Relaxed structures: Pnma Ru4Si3(010) on Fm-3m Cu(111)

1 cell of Ru4Si3(010) on 16 of Cu(111), with [100] along [10-1]; the film is strained by +2.2% and −2.4% in the plane and +0.5% along its normal. The learned potential PET-MAD placed the film on the substrate, for up to three pairs of terminations. DFT then relaxed up to 6 Å on each side of the interface, with the rest of the substrate held and the rest of the film rigid, and the same atoms of each slab alone.

The interface (96 Cu, 48 Ru and 36 Si atoms), relaxed in r2SCAN+rVV10:
180
Lattice="5.0479 0 0 0 17.4863 0 0 0 35.84" pbc="T T F"
Cu 1.262 0.724 6.718
Cu 3.787 0.724 6.718
Cu 0.001 2.909 6.718
Cu 2.525 2.909 6.718
Cu 1.262 5.095 6.718
Cu 3.787 5.095 6.718
Cu 0.001 7.281 6.718
Cu 2.525 7.281 6.718
Cu 1.262 9.467 6.718
Cu 3.787 9.467 6.718
Cu 0.001 11.653 6.718
Cu 2.525 11.653 6.718
Cu 1.262 13.838 6.718
Cu 3.787 13.838 6.718
Cu 0.001 16.024 6.718
Cu 2.525 16.024 6.718
Cu 0 1.452 8.745
Cu 2.524 1.452 8.745
Cu 1.262 3.638 8.745
Cu 3.786 3.638 8.745
Cu 0 5.824 8.745
Cu 2.524 5.824 8.745
Cu 1.262 8.009 8.745
Cu 3.786 8.009 8.745
Cu 0 10.195 8.745
Cu 2.524 10.195 8.745
Cu 1.262 12.381 8.745
Cu 3.786 12.381 8.745
Cu 0 14.567 8.745
Cu 2.524 14.567 8.745
Cu 1.262 16.752 8.745
Cu 3.786 16.752 8.745
Cu 0.005 0.002 10.778
Cu 2.529 0.002 10.778
Cu 1.267 2.188 10.778
Cu 3.791 2.188 10.778
Cu 0.005 4.374 10.778
Cu 2.529 4.374 10.778
Cu 1.267 6.559 10.778
Cu 3.791 6.559 10.778
Cu 0.005 8.745 10.778
Cu 2.529 8.745 10.778
Cu 1.267 10.931 10.778
Cu 3.791 10.931 10.778
Cu 0.005 13.117 10.778
Cu 2.529 13.117 10.778
Cu 1.267 15.303 10.778
Cu 3.791 15.303 10.778
Cu 1.279 0.74 12.822
Cu 3.807 0.734 12.82
Cu 0.015 2.923 12.825
Cu 2.538 2.911 12.82
Cu 1.265 5.107 12.844
Cu 3.79 5.104 12.847
Cu 0.014 7.277 12.844
Cu 2.535 7.281 12.844
Cu 1.265 9.459 12.841
Cu 3.794 9.464 12.822
Cu 5.032 11.643 12.836
Cu 2.516 11.663 12.812
Cu 1.246 13.839 12.799
Cu 3.77 13.838 12.813
Cu 0.007 16.036 12.81
Cu 2.53 16.035 12.808
Cu 2.547 10.23 14.838
Cu 2.461 14.571 14.829
Cu 4.997 14.57 14.83
Cu 2.565 1.43 14.889
Cu 0.042 1.45 14.889
Cu 1.314 3.616 14.879
Cu 3.807 3.617 14.875
Cu 2.522 5.819 14.93
Cu 5.038 5.819 14.942
Cu 1.286 7.986 14.925
Cu 3.819 8.008 14.894
Cu 0.014 10.186 14.915
Cu 1.231 12.397 14.859
Cu 3.758 12.399 14.9
Cu 1.263 16.77 14.853
Cu 3.788 16.755 14.861
Cu 2.599 8.871 16.845
Cu 1.112 15.325 16.846
Cu 3.875 2.103 16.92
Cu 0.084 4.254 16.865
Cu 1.349 11.011 16.901
Cu 2.467 13.177 16.932
Cu 5.022 13.188 16.941
Cu 3.639 15.255 16.851
Cu 5.003 17.419 16.938
Cu 1.354 2.113 16.971
Cu 2.617 4.376 16.982
Cu 1.176 6.499 17.04
Cu 3.7 6.643 17.029
Cu 0.087 8.754 17
Cu 3.87 11.006 16.97
Cu 2.505 17.398 16.954
Si 3.718 0.454 19.001
Si 0.337 2.89 19.043
Si 2.855 10.287 19.043
Si 1.19 12.724 19.001
Ru 2.849 2.869 19.13
Ru 4.535 5.271 19.082
Ru 2.01 7.904 19.081
Ru 0.323 10.31 19.133
Ru 2.107 15.054 19.106
Ru 4.632 15.617 19.099
Ru 1.221 0.424 19.163
Si 1.982 5.352 19.158
Si 4.5 7.817 19.165
Ru 3.742 12.76 19.165
Si 3.746 4.07 21.049
Si 1.22 9.111 21.049
Ru 0.498 13.838 21.034
Ru 3.023 16.832 21.034
Si 2.02 1.657 21.071
Ru 4.589 1.757 21.08
Ru 1.212 4.112 21.116
Ru 2.945 6.37 21.134
Ru 0.421 6.81 21.137
Ru 3.734 9.069 21.116
Ru 2.063 11.425 21.08
Si 4.542 11.527 21.07
Si 3.198 14.298 21.09
Si 0.672 16.373 21.088
Ru 1.177 0.365 23.043
Ru 3.699 12.816 23.044
Si 3.728 0.411 23.069
Ru 2.853 2.734 23.094
Si 0.396 2.8 23.1
Ru 4.505 5.086 23.096
Si 1.844 5.537 23.117
Si 4.365 7.646 23.117
Ru 1.98 8.097 23.097
Ru 0.328 10.448 23.094
Si 2.918 10.383 23.101
Si 1.202 12.772 23.07
Ru 2.028 15.092 23.073
Ru 4.553 15.576 23.071
Si 2.033 1.638 25.079
Ru 4.617 1.68 25.109
Si 3.769 4.02 25.091
Ru 1.237 4.066 25.088
Ru 2.959 6.335 25.088
Ru 0.435 6.851 25.086
Ru 3.758 9.116 25.087
Si 1.241 9.165 25.091
Ru 2.09 11.504 25.112
Si 4.555 11.543 25.081
Ru 0.411 13.828 25.088
Si 3.091 14.246 25.052
Si 0.57 16.42 25.052
Ru 2.939 16.842 25.086
Ru 1.964 15.072 26.999
Ru 4.488 15.594 27.001
Ru 1.205 0.37 27.086
Ru 2.87 2.771 27.075
Ru 4.535 5.136 27.108
Si 1.909 5.38 27.069
Si 4.425 7.789 27.066
Ru 2.005 8.046 27.105
Ru 0.34 10.411 27.077
Ru 3.725 12.811 27.09
Si 3.655 0.384 27.185
Si 0.376 2.809 27.155
Si 2.897 10.369 27.157
Si 1.129 12.796 27.187
Ru 1.278 4.02 29.042
Ru 2.935 6.354 28.977
Ru 0.414 6.83 28.974
Ru 3.808 9.152 29.042
Si 2.887 14.025 29.015
Si 0.357 16.644 29.012
Si 2.031 1.541 29.128
Ru 4.55 1.582 29.076
Ru 2.024 11.594 29.077
Si 4.549 11.649 29.131
Ru 0.353 14.115 29.108
Ru 2.868 16.555 29.109
Si 3.848 4.064 29.169
Si 1.333 9.113 29.17

The strained slab of Pnma Ru4Si3(010) alone (48 Ru and 36 Si atoms), relaxed in r2SCAN+rVV10:
84
Lattice="5.0479 0 0 0 17.4863 0 0 0 24" pbc="T T F"
Si 3.62 0.321 6.894
Si 1.095 12.872 6.893
Si 0.387 2.902 6.966
Ru 2.898 2.858 6.999
Ru 4.598 5.309 6.999
Ru 2.076 7.883 6.999
Ru 0.374 10.335 6.999
Si 2.91 10.292 6.966
Ru 1.145 0.414 7.056
Si 2.067 5.305 7.06
Si 4.593 7.888 7.059
Ru 3.668 12.778 7.056
Ru 1.976 15.176 7.12
Ru 4.5 15.502 7.12
Si 2.033 1.655 8.937
Si 3.785 4.064 8.918
Si 1.261 9.129 8.918
Si 4.557 11.537 8.936
Ru 4.6 1.73 9.016
Ru 1.249 4.091 9.016
Ru 3.774 9.103 9.016
Ru 2.075 11.463 9.017
Ru 0.442 13.831 8.991
Si 3.075 14.179 9.011
Si 0.552 16.498 9.011
Ru 2.967 16.848 8.991
Ru 2.987 6.382 9.059
Ru 0.463 6.811 9.058
Ru 1.173 0.369 10.981
Si 3.727 0.431 11.003
Ru 2.858 2.742 11.002
Si 0.404 2.801 11.01
Ru 4.537 5.082 10.995
Si 1.876 5.53 11.027
Si 4.399 7.663 11.026
Ru 2.012 8.111 10.995
Si 2.927 10.393 11.011
Ru 0.333 10.451 11.004
Si 1.201 12.763 11.005
Ru 3.696 12.822 10.982
Ru 2.008 15.093 10.99
Ru 4.532 15.585 10.989
Si 2.039 1.644 12.993
Ru 4.623 1.685 13.024
Si 3.775 4.025 13.006
Ru 1.243 4.072 13.002
Ru 2.965 6.34 13.003
Ru 0.441 6.856 13.001
Ru 3.764 9.121 13.002
Si 1.247 9.17 13.005
Ru 2.096 11.509 13.026
Si 4.561 11.548 12.996
Ru 0.417 13.833 13.003
Si 3.097 14.251 12.967
Si 0.577 16.425 12.967
Ru 2.945 16.847 13.001
Ru 1.97 15.077 14.914
Ru 4.494 15.599 14.915
Ru 1.211 0.375 15.001
Ru 2.876 2.776 14.99
Ru 4.541 5.141 15.023
Si 1.915 5.385 14.983
Si 4.431 7.795 14.98
Ru 2.011 8.052 15.02
Ru 0.346 10.416 14.992
Ru 3.732 12.816 15.005
Si 3.661 0.389 15.1
Si 0.382 2.814 15.07
Si 2.903 10.374 15.072
Si 1.136 12.802 15.102
Ru 2.941 6.359 16.891
Ru 0.42 6.835 16.889
Si 2.893 14.03 16.93
Si 0.363 16.649 16.926
Si 2.037 1.547 17.043
Ru 4.556 1.587 16.991
Ru 1.284 4.025 16.957
Ru 3.814 9.158 16.957
Ru 2.03 11.599 16.992
Si 4.555 11.654 17.046
Ru 0.36 14.12 17.023
Ru 2.874 16.56 17.024
Si 3.854 4.069 17.084
Si 1.339 9.118 17.085
